Relaxed structures from a DFT study of an adlayer of CH3 on N-terminated ε-TaN(10-11)

They can include metastable forms and reference structures, such as a clean host or a free molecule. Learned potentials proposed many of the starting structures, and made any amorphous part.

A slab (C6H18N48Ta48), relaxed in rev-vdW-DF2 with the first 56 atoms held:
120
Lattice="10.7408 0 0 0 10.4199 0 0 0 25" pbc="T T F"
N 3.712 1.023 6
N 9.083 3.628 6
N 3.712 6.233 6
N 9.083 8.838 6
Ta 5.541 0 6.553
Ta 0.17 2.605 6.553
Ta 5.541 5.21 6.553
Ta 0.17 7.815 6.553
Ta 2.224 0 6.961
N 7.594 0.559 6.961
Ta 7.594 2.605 6.961
N 2.224 3.164 6.961
Ta 2.224 5.21 6.961
N 7.594 5.769 6.961
Ta 7.594 7.815 6.961
N 2.224 8.374 6.961
Ta 9.648 0 7.369
Ta 4.277 2.605 7.369
Ta 9.648 5.21 7.369
Ta 4.277 7.815 7.369
N 0.735 1.023 7.922
N 6.106 3.628 7.922
N 0.735 6.233 7.922
N 6.106 8.838 7.922
N 5.292 1.023 8.447
N 10.662 3.628 8.447
N 5.292 6.233 8.447
N 10.662 8.838 8.447
Ta 7.12 0 9
Ta 1.75 2.605 9
Ta 7.12 5.21 9
Ta 1.75 7.815 9
Ta 3.803 0 9.408
N 9.174 0.559 9.408
Ta 9.174 2.605 9.408
N 3.803 3.164 9.408
Ta 3.803 5.21 9.408
N 9.174 5.769 9.408
Ta 9.174 7.815 9.408
N 3.803 8.374 9.408
Ta 0.486 0 9.816
Ta 5.857 2.605 9.816
Ta 0.486 5.21 9.816
Ta 5.857 7.815 9.816
N 2.315 1.023 10.369
N 7.685 3.628 10.369
N 2.315 6.233 10.369
N 7.685 8.838 10.369
N 6.872 1.023 10.894
N 1.501 3.628 10.894
N 6.872 6.233 10.894
N 1.501 8.838 10.894
Ta 8.7 0 11.447
Ta 3.33 2.605 11.447
Ta 8.7 5.21 11.447
Ta 3.33 7.815 11.447
Ta 0.008 2.596 11.849
Ta 5.383 5.203 11.848
N 0.017 5.763 11.841
Ta 0.009 7.811 11.835
N 5.384 8.364 11.841
Ta 5.376 10.415 11.836
N 0.007 0.557 11.865
N 5.379 3.165 11.866
Ta 7.443 2.601 12.278
Ta 2.093 5.208 12.262
Ta 7.458 7.815 12.261
Ta 2.071 10.416 12.274
N 3.895 1.038 12.79
N 9.254 3.62 12.805
N 3.888 6.223 12.803
N 9.268 8.851 12.791
N 8.431 6.202 13.344
N 8.421 0.989 13.431
N 3.051 3.592 13.421
N 3.063 8.808 13.356
Ta 4.96 2.562 13.942
Ta 10.361 5.174 13.888
Ta 4.99 7.774 13.893
Ta 10.333 10.375 13.95
Ta 1.459 2.572 14.204
N 6.959 3.21 14.237
Ta 6.849 5.205 14.222
N 1.603 5.799 14.221
Ta 1.467 7.778 14.205
Ta 6.818 10.358 14.195
N 1.594 0.58 14.264
N 6.977 8.382 14.255
Ta 9.073 7.724 14.734
Ta 3.694 10.336 14.743
Ta 9.003 2.65 14.775
Ta 3.632 5.241 14.779
N 5.374 0.854 15.142
N 0.026 3.569 15.111
N 5.377 6.179 15.119
N 10.738 8.676 15.146
C 9.868 0.846 16.099
C 4.477 3.442 16.095
H 0.055 0.297 16.332
H 5.381 2.849 16.311
H 9.049 0.322 16.614
H 10.034 1.794 16.645
H 3.644 2.946 16.615
H 4.694 4.374 16.65
C 8.338 7.293 16.736
C 8.159 3.141 16.79
H 7.54 4.056 16.807
C 2.725 5.678 16.774
H 2.15 6.621 16.791
C 3.002 9.932 16.767
H 7.394 6.74 16.861
H 2.075 9.35 16.904
H 1.99 4.881 17
H 7.492 2.315 17.108
H 2.824 0.503 17.236
H 8.163 8.296 17.184
H 9.12 6.795 17.337
H 3.802 9.437 17.346
H 8.924 3.261 17.575
H 3.444 5.719 17.607

A slab (C6H18N48Ta48), relaxed in rev-vdW-DF2 with the first 56 atoms held:
120
Lattice="10.7408 0 0 0 10.4199 0 0 0 25" pbc="T T F"
N 3.712 1.023 6
N 9.083 3.628 6
N 3.712 6.233 6
N 9.083 8.838 6
Ta 5.541 0 6.553
Ta 0.17 2.605 6.553
Ta 5.541 5.21 6.553
Ta 0.17 7.815 6.553
Ta 2.224 0 6.961
N 7.594 0.559 6.961
Ta 7.594 2.605 6.961
N 2.224 3.164 6.961
Ta 2.224 5.21 6.961
N 7.594 5.769 6.961
Ta 7.594 7.815 6.961
N 2.224 8.374 6.961
Ta 9.648 0 7.369
Ta 4.277 2.605 7.369
Ta 9.648 5.21 7.369
Ta 4.277 7.815 7.369
N 0.735 1.023 7.922
N 6.106 3.628 7.922
N 0.735 6.233 7.922
N 6.106 8.838 7.922
N 5.292 1.023 8.447
N 10.662 3.628 8.447
N 5.292 6.233 8.447
N 10.662 8.838 8.447
Ta 7.12 0 9
Ta 1.75 2.605 9
Ta 7.12 5.21 9
Ta 1.75 7.815 9
Ta 3.803 0 9.408
N 9.174 0.559 9.408
Ta 9.174 2.605 9.408
N 3.803 3.164 9.408
Ta 3.803 5.21 9.408
N 9.174 5.769 9.408
Ta 9.174 7.815 9.408
N 3.803 8.374 9.408
Ta 0.486 0 9.816
Ta 5.857 2.605 9.816
Ta 0.486 5.21 9.816
Ta 5.857 7.815 9.816
N 2.315 1.023 10.369
N 7.685 3.628 10.369
N 2.315 6.233 10.369
N 7.685 8.838 10.369
N 6.872 1.023 10.894
N 1.501 3.628 10.894
N 6.872 6.233 10.894
N 1.501 8.838 10.894
Ta 8.7 0 11.447
Ta 3.33 2.605 11.447
Ta 8.7 5.21 11.447
Ta 3.33 7.815 11.447
Ta 0.004 2.595 11.838
Ta 5.389 5.197 11.845
Ta 0.018 7.8 11.846
N 5.387 8.369 11.846
Ta 5.378 10.418 11.837
N 0.005 0.553 11.859
N 5.382 3.153 11.862
N 0.002 5.76 11.861
Ta 7.445 2.597 12.278
Ta 2.059 5.208 12.268
Ta 7.463 7.818 12.264
Ta 2.075 10.417 12.268
N 3.894 1.038 12.785
N 9.259 3.625 12.808
N 3.896 6.229 12.784
N 9.274 8.833 12.806
N 8.418 0.989 13.418
N 3.044 3.589 13.373
N 8.425 6.213 13.406
N 3.068 8.815 13.354
Ta 4.948 2.566 13.923
Ta 10.321 5.163 13.93
Ta 4.985 7.794 13.907
Ta 10.335 10.379 13.931
Ta 1.463 2.565 14.183
N 6.944 3.203 14.236
Ta 6.854 5.192 14.209
Ta 1.503 7.776 14.214
N 6.971 8.412 14.225
Ta 6.808 10.389 14.205
N 1.604 0.581 14.252
N 1.626 5.765 14.306
Ta 3.694 5.237 14.617
Ta 3.692 10.364 14.744
Ta 8.993 2.613 14.774
Ta 9.002 7.819 14.769
N 5.357 0.926 15.15
N 0.031 3.496 15.103
N 5.39 6.172 15.12
N 0.043 8.703 15.093
C 9.865 0.873 16.104
C 9.851 6.087 16.114
H 10.716 0.174 16.212
C 4.292 3.639 16.159
H 10.662 5.34 16.206
H 3.908 2.643 16.424
H 9.029 0.406 16.641
H 3.535 4.324 16.649
H 10.215 1.738 16.688
H 5.227 3.802 16.71
H 9.002 5.66 16.664
H 10.25 6.935 16.692
C 8.114 3.054 16.781
H 7.55 4.005 16.815
C 8.104 8.257 16.766
H 7.516 9.193 16.794
C 3.017 10.065 16.797
H 2.114 9.447 16.934
H 7.372 2.264 17.013
H 7.372 7.457 16.991
H 2.792 0.633 17.247
H 3.834 9.615 17.389
H 8.843 3.077 17.606
H 8.828 8.29 17.596

A slab (C6H18N48Ta48), relaxed in rev-vdW-DF2 with the first 56 atoms held:
120
Lattice="10.7408 0 0 0 10.4199 0 0 0 25" pbc="T T F"
N 3.712 1.023 6
N 9.083 3.628 6
N 3.712 6.233 6
N 9.083 8.838 6
Ta 5.541 0 6.553
Ta 0.17 2.605 6.553
Ta 5.541 5.21 6.553
Ta 0.17 7.815 6.553
Ta 2.224 0 6.961
N 7.594 0.559 6.961
Ta 7.594 2.605 6.961
N 2.224 3.164 6.961
Ta 2.224 5.21 6.961
N 7.594 5.769 6.961
Ta 7.594 7.815 6.961
N 2.224 8.374 6.961
Ta 9.648 0 7.369
Ta 4.277 2.605 7.369
Ta 9.648 5.21 7.369
Ta 4.277 7.815 7.369
N 0.735 1.023 7.922
N 6.106 3.628 7.922
N 0.735 6.233 7.922
N 6.106 8.838 7.922
N 5.292 1.023 8.447
N 10.662 3.628 8.447
N 5.292 6.233 8.447
N 10.662 8.838 8.447
Ta 7.12 0 9
Ta 1.75 2.605 9
Ta 7.12 5.21 9
Ta 1.75 7.815 9
Ta 3.803 0 9.408
N 9.174 0.559 9.408
Ta 9.174 2.605 9.408
N 3.803 3.164 9.408
Ta 3.803 5.21 9.408
N 9.174 5.769 9.408
Ta 9.174 7.815 9.408
N 3.803 8.374 9.408
Ta 0.486 0 9.816
Ta 5.857 2.605 9.816
Ta 0.486 5.21 9.816
Ta 5.857 7.815 9.816
N 2.315 1.023 10.369
N 7.685 3.628 10.369
N 2.315 6.233 10.369
N 7.685 8.838 10.369
N 6.872 1.023 10.894
N 1.501 3.628 10.894
N 6.872 6.233 10.894
N 1.501 8.838 10.894
Ta 8.7 0 11.447
Ta 3.33 2.605 11.447
Ta 8.7 5.21 11.447
Ta 3.33 7.815 11.447
Ta 0.012 2.595 11.842
N 5.388 3.16 11.846
Ta 5.377 5.207 11.842
Ta 0.012 7.805 11.842
N 5.388 8.37 11.845
Ta 5.377 10.418 11.842
N 0.006 0.555 11.86
N 0.006 5.765 11.86
Ta 2.075 0 12.27
Ta 7.459 2.598 12.266
Ta 2.075 5.21 12.27
Ta 7.459 7.808 12.266
N 3.887 1.037 12.781
N 9.265 3.621 12.808
N 3.887 6.247 12.781
N 9.265 8.831 12.808
N 8.419 0.984 13.421
N 3.068 3.602 13.366
N 8.418 6.194 13.42
N 3.068 8.812 13.366
Ta 4.99 2.568 13.902
Ta 10.334 5.167 13.931
Ta 4.99 7.778 13.902
Ta 10.334 10.377 13.931
Ta 1.486 2.571 14.2
N 6.961 3.193 14.229
Ta 6.806 5.177 14.209
Ta 1.486 7.781 14.2
N 6.961 8.404 14.229
Ta 6.806 10.387 14.21
N 1.605 0.583 14.254
N 1.604 5.793 14.254
Ta 8.999 2.598 14.77
Ta 3.692 5.17 14.752
Ta 8.999 7.808 14.77
Ta 3.691 10.379 14.752
N 5.353 0.946 15.148
N 0.028 3.492 15.096
N 5.354 6.156 15.148
N 0.028 8.702 15.096
C 9.879 0.852 16.1
C 9.877 6.063 16.101
H 0.04 0.231 16.242
H 0.031 5.431 16.241
H 9.065 0.342 16.631
H 9.058 5.559 16.631
H 10.145 1.756 16.672
H 10.152 6.964 16.673
C 8.089 3.02 16.765
H 7.471 3.937 16.788
C 3.014 4.811 16.789
C 8.089 8.23 16.765
H 7.474 9.15 16.787
C 3.014 10.01 16.787
H 2.104 4.206 16.932
H 2.108 9.398 16.928
H 7.383 2.198 16.993
H 7.38 7.411 16.992
H 2.809 0.58 17.243
H 2.816 5.804 17.242
H 3.83 4.344 17.369
H 3.833 9.547 17.367
H 8.807 3.079 17.598
H 8.806 8.287 17.599

A slab (C6H18N48Ta48), relaxed in rev-vdW-DF2 with the first 56 atoms held:
120
Lattice="10.7408 0 0 0 10.4199 0 0 0 25" pbc="T T F"
N 3.712 1.023 6
N 9.083 3.628 6
N 3.712 6.233 6
N 9.083 8.838 6
Ta 5.541 0 6.553
Ta 0.17 2.605 6.553
Ta 5.541 5.21 6.553
Ta 0.17 7.815 6.553
Ta 2.224 0 6.961
N 7.594 0.559 6.961
Ta 7.594 2.605 6.961
N 2.224 3.164 6.961
Ta 2.224 5.21 6.961
N 7.594 5.769 6.961
Ta 7.594 7.815 6.961
N 2.224 8.374 6.961
Ta 9.648 0 7.369
Ta 4.277 2.605 7.369
Ta 9.648 5.21 7.369
Ta 4.277 7.815 7.369
N 0.735 1.023 7.922
N 6.106 3.628 7.922
N 0.735 6.233 7.922
N 6.106 8.838 7.922
N 5.292 1.023 8.447
N 10.662 3.628 8.447
N 5.292 6.233 8.447
N 10.662 8.838 8.447
Ta 7.12 0 9
Ta 1.75 2.605 9
Ta 7.12 5.21 9
Ta 1.75 7.815 9
Ta 3.803 0 9.408
N 9.174 0.559 9.408
Ta 9.174 2.605 9.408
N 3.803 3.164 9.408
Ta 3.803 5.21 9.408
N 9.174 5.769 9.408
Ta 9.174 7.815 9.408
N 3.803 8.374 9.408
Ta 0.486 0 9.816
Ta 5.857 2.605 9.816
Ta 0.486 5.21 9.816
Ta 5.857 7.815 9.816
N 2.315 1.023 10.369
N 7.685 3.628 10.369
N 2.315 6.233 10.369
N 7.685 8.838 10.369
N 6.872 1.023 10.894
N 1.501 3.628 10.894
N 6.872 6.233 10.894
N 1.501 8.838 10.894
Ta 8.7 0 11.447
Ta 3.33 2.605 11.447
Ta 8.7 5.21 11.447
Ta 3.33 7.815 11.447
Ta 0.012 2.595 11.842
N 5.388 3.16 11.845
Ta 5.377 5.208 11.842
Ta 0.012 7.805 11.842
N 5.388 8.37 11.846
Ta 5.377 10.417 11.842
N 0.006 0.555 11.86
N 0.006 5.765 11.86
Ta 2.075 0.001 12.27
Ta 7.459 2.598 12.266
Ta 2.075 5.21 12.27
Ta 7.459 7.808 12.266
N 3.887 1.037 12.781
N 9.265 3.621 12.808
N 3.887 6.247 12.782
N 9.265 8.83 12.808
N 8.419 0.984 13.42
N 3.068 3.602 13.366
N 8.418 6.194 13.42
N 3.068 8.812 13.366
Ta 4.99 2.569 13.902
Ta 10.334 5.167 13.931
Ta 4.99 7.779 13.902
Ta 10.334 10.377 13.931
Ta 1.486 2.571 14.2
N 6.961 3.194 14.229
Ta 6.806 5.178 14.209
Ta 1.486 7.781 14.2
N 6.961 8.403 14.229
Ta 6.806 10.387 14.209
N 1.604 0.583 14.254
N 1.604 5.793 14.254
Ta 8.999 2.598 14.77
Ta 3.692 5.169 14.752
Ta 8.999 7.808 14.77
Ta 3.692 10.379 14.752
N 5.354 0.946 15.148
N 0.028 3.492 15.097
N 5.354 6.155 15.148
N 0.028 8.702 15.096
C 9.877 0.852 16.099
C 9.877 6.062 16.099
H 0.033 0.222 16.239
H 0.035 5.436 16.242
H 9.06 0.348 16.631
H 9.061 5.555 16.63
H 10.154 1.754 16.671
H 10.148 6.965 16.669
C 8.09 3.019 16.764
H 7.478 3.94 16.787
C 3.015 4.811 16.789
C 8.089 8.23 16.764
H 7.475 9.15 16.786
C 3.014 10.013 16.788
H 2.109 4.2 16.933
H 2.106 9.406 16.93
H 7.379 2.2 16.99
H 7.379 7.411 16.991
H 2.815 0.584 17.247
H 2.81 5.803 17.239
H 3.833 4.351 17.372
H 3.831 9.545 17.367
H 8.807 3.074 17.598
H 8.806 8.287 17.598

A slab (C8H24N48Ta48), relaxed in rev-vdW-DF2 with the first 56 atoms held:
128
Lattice="10.7408 0 0 0 10.4199 0 0 0 25" pbc="T T F"
N 3.712 1.023 6
N 9.083 3.628 6
N 3.712 6.233 6
N 9.083 8.838 6
Ta 5.541 0 6.553
Ta 0.17 2.605 6.553
Ta 5.541 5.21 6.553
Ta 0.17 7.815 6.553
Ta 2.224 0 6.961
N 7.594 0.559 6.961
Ta 7.594 2.605 6.961
N 2.224 3.164 6.961
Ta 2.224 5.21 6.961
N 7.594 5.769 6.961
Ta 7.594 7.815 6.961
N 2.224 8.374 6.961
Ta 9.648 0 7.369
Ta 4.277 2.605 7.369
Ta 9.648 5.21 7.369
Ta 4.277 7.815 7.369
N 0.735 1.023 7.922
N 6.106 3.628 7.922
N 0.735 6.233 7.922
N 6.106 8.838 7.922
N 5.292 1.023 8.447
N 10.662 3.628 8.447
N 5.292 6.233 8.447
N 10.662 8.838 8.447
Ta 7.12 0 9
Ta 1.75 2.605 9
Ta 7.12 5.21 9
Ta 1.75 7.815 9
Ta 3.803 0 9.408
N 9.174 0.559 9.408
Ta 9.174 2.605 9.408
N 3.803 3.164 9.408
Ta 3.803 5.21 9.408
N 9.174 5.769 9.408
Ta 9.174 7.815 9.408
N 3.803 8.374 9.408
Ta 0.486 0 9.816
Ta 5.857 2.605 9.816
Ta 0.486 5.21 9.816
Ta 5.857 7.815 9.816
N 2.315 1.023 10.369
N 7.685 3.628 10.369
N 2.315 6.233 10.369
N 7.685 8.838 10.369
N 6.872 1.023 10.894
N 1.501 3.628 10.894
N 6.872 6.233 10.894
N 1.501 8.838 10.894
Ta 8.7 0 11.447
Ta 3.33 2.605 11.447
Ta 8.7 5.21 11.447
Ta 3.33 7.815 11.447
Ta 0.008 2.597 11.837
Ta 5.379 5.202 11.837
Ta 0.008 7.807 11.836
Ta 5.379 10.412 11.837
N 0.007 0.554 11.856
N 5.378 3.159 11.857
N 0.008 5.764 11.856
N 5.378 8.369 11.856
Ta 7.45 2.603 12.268
Ta 2.08 5.208 12.268
Ta 7.45 7.813 12.267
Ta 2.08 10.418 12.268
N 3.895 1.022 12.806
N 9.266 3.627 12.806
N 3.895 6.232 12.806
N 9.266 8.836 12.806
N 8.428 0.997 13.402
N 3.058 3.601 13.402
N 8.428 6.206 13.402
N 3.058 8.811 13.402
Ta 4.959 2.568 13.924
Ta 10.329 5.173 13.923
Ta 4.959 7.778 13.923
Ta 10.329 10.383 13.923
N 1.596 0.59 14.224
Ta 1.463 2.574 14.178
N 6.966 3.194 14.225
Ta 6.833 5.179 14.178
N 1.595 5.799 14.224
Ta 1.463 7.784 14.178
N 6.966 8.403 14.224
Ta 6.834 10.388 14.178
Ta 3.628 0.001 14.77
Ta 8.998 2.606 14.77
Ta 3.627 5.211 14.77
Ta 8.998 7.817 14.77
N 5.396 0.894 15.098
N 0.025 3.5 15.098
N 5.395 6.105 15.098
N 0.026 8.71 15.097
C 9.843 0.871 16.1
C 4.473 3.474 16.1
C 9.842 6.081 16.1
C 4.476 8.683 16.099
H 10.673 0.15 16.212
H 5.31 2.761 16.215
H 10.671 5.359 16.215
H 5.318 7.978 16.218
H 8.994 0.425 16.634
H 3.627 3.021 16.633
H 8.992 5.637 16.632
H 3.632 8.226 16.631
H 10.213 1.727 16.686
H 4.834 4.334 16.685
H 10.212 6.937 16.686
H 4.829 9.548 16.682
C 2.76 0.455 16.781
H 2.151 1.377 16.813
C 8.132 3.064 16.781
H 7.528 3.989 16.813
C 2.76 5.667 16.781
H 2.153 6.589 16.813
C 8.136 8.281 16.781
H 7.527 9.202 16.812
H 7.433 2.248 17.05
H 2.066 4.848 17.053
H 7.444 7.462 17.059
H 2.066 10.056 17.052
H 3.509 0.525 17.586
H 8.881 3.128 17.586
H 3.51 5.737 17.585
H 8.889 8.354 17.581

A slab (C8H24N48Ta48), relaxed in rev-vdW-DF2 with the first 56 atoms held:
128
Lattice="10.7408 0 0 0 10.4199 0 0 0 25" pbc="T T F"
N 3.712 1.023 6
N 9.083 3.628 6
N 3.712 6.233 6
N 9.083 8.838 6
Ta 5.541 0 6.553
Ta 0.17 2.605 6.553
Ta 5.541 5.21 6.553
Ta 0.17 7.815 6.553
Ta 2.224 0 6.961
N 7.594 0.559 6.961
Ta 7.594 2.605 6.961
N 2.224 3.164 6.961
Ta 2.224 5.21 6.961
N 7.594 5.769 6.961
Ta 7.594 7.815 6.961
N 2.224 8.374 6.961
Ta 9.648 0 7.369
Ta 4.277 2.605 7.369
Ta 9.648 5.21 7.369
Ta 4.277 7.815 7.369
N 0.735 1.023 7.922
N 6.106 3.628 7.922
N 0.735 6.233 7.922
N 6.106 8.838 7.922
N 5.292 1.023 8.447
N 10.662 3.628 8.447
N 5.292 6.233 8.447
N 10.662 8.838 8.447
Ta 7.12 0 9
Ta 1.75 2.605 9
Ta 7.12 5.21 9
Ta 1.75 7.815 9
Ta 3.803 0 9.408
N 9.174 0.559 9.408
Ta 9.174 2.605 9.408
N 3.803 3.164 9.408
Ta 3.803 5.21 9.408
N 9.174 5.769 9.408
Ta 9.174 7.815 9.408
N 3.803 8.374 9.408
Ta 0.486 0 9.816
Ta 5.857 2.605 9.816
Ta 0.486 5.21 9.816
Ta 5.857 7.815 9.816
N 2.315 1.023 10.369
N 7.685 3.628 10.369
N 2.315 6.233 10.369
N 7.685 8.838 10.369
N 6.872 1.023 10.894
N 1.501 3.628 10.894
N 6.872 6.233 10.894
N 1.501 8.838 10.894
Ta 8.7 0 11.447
Ta 3.33 2.605 11.447
Ta 8.7 5.21 11.447
Ta 3.33 7.815 11.447
Ta 0.008 2.597 11.837
Ta 5.379 5.202 11.837
Ta 0.008 7.807 11.836
Ta 5.379 10.412 11.837
N 0.008 0.554 11.857
N 5.378 3.159 11.857
N 0.008 5.764 11.856
N 5.378 8.369 11.857
Ta 7.45 2.603 12.268
Ta 2.08 5.208 12.268
Ta 7.45 7.813 12.268
Ta 2.08 10.418 12.268
N 3.895 1.022 12.806
N 9.266 3.627 12.806
N 3.895 6.232 12.806
N 9.266 8.836 12.806
N 8.428 0.996 13.402
N 3.058 3.601 13.402
N 8.429 6.206 13.402
N 3.058 8.811 13.401
Ta 4.959 2.568 13.923
Ta 10.329 5.173 13.923
Ta 4.959 7.778 13.923
Ta 10.329 10.383 13.923
N 1.596 0.589 14.224
Ta 1.463 2.574 14.178
N 6.966 3.194 14.225
Ta 6.833 5.179 14.178
N 1.596 5.799 14.225
Ta 1.463 7.784 14.178
N 6.966 8.404 14.225
Ta 6.833 10.389 14.178
Ta 3.628 0.001 14.77
Ta 8.998 2.606 14.77
Ta 3.627 5.211 14.77
Ta 8.998 7.816 14.77
N 5.396 0.895 15.098
N 0.025 3.499 15.097
N 5.396 6.105 15.097
N 0.026 8.71 15.097
C 9.842 0.869 16.1
C 4.475 3.475 16.1
C 9.845 6.082 16.1
C 4.475 8.685 16.099
H 10.674 0.15 16.214
H 5.311 2.761 16.215
H 10.673 5.357 16.21
H 5.31 7.97 16.215
H 8.993 0.421 16.633
H 3.628 3.023 16.634
H 8.996 5.638 16.636
H 3.628 8.234 16.633
H 10.208 1.726 16.687
H 4.836 4.335 16.685
H 10.219 6.936 16.685
H 4.837 9.544 16.685
C 2.762 0.457 16.781
H 2.155 1.38 16.813
C 8.134 3.065 16.782
H 7.529 3.989 16.814
C 2.763 5.668 16.781
H 2.156 6.59 16.814
C 8.134 8.27 16.782
H 7.529 9.194 16.816
H 7.437 2.249 17.055
H 2.068 4.85 17.056
H 7.439 7.453 17.054
H 2.067 10.059 17.054
H 3.512 0.527 17.584
H 8.884 3.133 17.585
H 3.514 5.738 17.584
H 8.886 8.338 17.584

A slab (C8H24N48Ta48), relaxed in rev-vdW-DF2 with the first 56 atoms held:
128
Lattice="10.7408 0 0 0 10.4199 0 0 0 25" pbc="T T F"
N 3.712 1.023 6
N 9.083 3.628 6
N 3.712 6.233 6
N 9.083 8.838 6
Ta 5.541 0 6.553
Ta 0.17 2.605 6.553
Ta 5.541 5.21 6.553
Ta 0.17 7.815 6.553
Ta 2.224 0 6.961
N 7.594 0.559 6.961
Ta 7.594 2.605 6.961
N 2.224 3.164 6.961
Ta 2.224 5.21 6.961
N 7.594 5.769 6.961
Ta 7.594 7.815 6.961
N 2.224 8.374 6.961
Ta 9.648 0 7.369
Ta 4.277 2.605 7.369
Ta 9.648 5.21 7.369
Ta 4.277 7.815 7.369
N 0.735 1.023 7.922
N 6.106 3.628 7.922
N 0.735 6.233 7.922
N 6.106 8.838 7.922
N 5.292 1.023 8.447
N 10.662 3.628 8.447
N 5.292 6.233 8.447
N 10.662 8.838 8.447
Ta 7.12 0 9
Ta 1.75 2.605 9
Ta 7.12 5.21 9
Ta 1.75 7.815 9
Ta 3.803 0 9.408
N 9.174 0.559 9.408
Ta 9.174 2.605 9.408
N 3.803 3.164 9.408
Ta 3.803 5.21 9.408
N 9.174 5.769 9.408
Ta 9.174 7.815 9.408
N 3.803 8.374 9.408
Ta 0.486 0 9.816
Ta 5.857 2.605 9.816
Ta 0.486 5.21 9.816
Ta 5.857 7.815 9.816
N 2.315 1.023 10.369
N 7.685 3.628 10.369
N 2.315 6.233 10.369
N 7.685 8.838 10.369
N 6.872 1.023 10.894
N 1.501 3.628 10.894
N 6.872 6.233 10.894
N 1.501 8.838 10.894
Ta 8.7 0 11.447
Ta 3.33 2.605 11.447
Ta 8.7 5.21 11.447
Ta 3.33 7.815 11.447
Ta 0.008 2.594 11.834
Ta 0.011 7.804 11.835
N 5.387 8.362 11.839
Ta 5.38 10.412 11.835
N 0.004 0.552 11.857
N 5.379 3.165 11.867
Ta 5.381 5.21 11.877
N 0.004 5.764 11.856
Ta 2.076 0.004 12.266
Ta 7.446 2.597 12.271
Ta 2.075 5.212 12.267
Ta 7.461 7.809 12.266
N 3.903 1.038 12.789
N 9.262 3.624 12.796
N 3.884 6.232 12.829
N 9.27 8.833 12.806
N 3.064 8.829 13.328
N 8.423 0.995 13.411
N 3.053 3.597 13.409
N 8.42 6.197 13.403
Ta 4.963 2.563 13.927
Ta 10.312 5.173 13.919
Ta 4.964 7.819 13.869
Ta 10.337 10.385 13.928
Ta 1.462 2.558 14.183
N 6.953 3.205 14.225
Ta 6.86 5.189 14.215
N 1.583 5.791 14.23
Ta 1.504 7.79 14.184
Ta 6.835 10.355 14.193
N 1.606 0.579 14.258
N 6.968 8.366 14.256
Ta 3.707 10.343 14.741
Ta 8.994 2.624 14.758
Ta 3.573 5.216 14.758
Ta 9.021 7.831 14.766
N 5.392 0.859 15.134
N 0.035 3.502 15.085
N 0.063 8.715 15.077
N 5.371 6.225 15.256
C 9.857 0.93 16.105
C 4.448 3.491 16.099
C 9.816 6.092 16.1
H 10.596 0.105 16.175
H 5.203 2.679 16.159
H 10.58 5.294 16.169
H 3.578 3.087 16.639
H 8.95 5.691 16.644
C 5.543 6.76 16.635
H 8.98 0.562 16.651
H 10.337 1.721 16.699
H 4.904 4.258 16.739
H 10.267 6.89 16.709
H 6.341 7.506 16.652
C 8.134 3.124 16.762
H 7.545 4.064 16.781
C 2.672 5.578 16.775
C 3.029 10.05 16.795
H 1.855 4.839 16.885
H 2.192 6.569 16.874
C 8.415 8.463 16.852
H 7.62 9.228 16.913
H 2.113 9.455 16.941
H 7.416 2.331 17.044
H 4.618 7.229 16.996
H 2.823 0.638 17.212
H 5.808 5.954 17.343
H 9.308 8.88 17.344
H 3.832 9.606 17.41
H 8.092 7.625 17.491
H 8.885 3.194 17.565
H 3.339 5.442 17.639
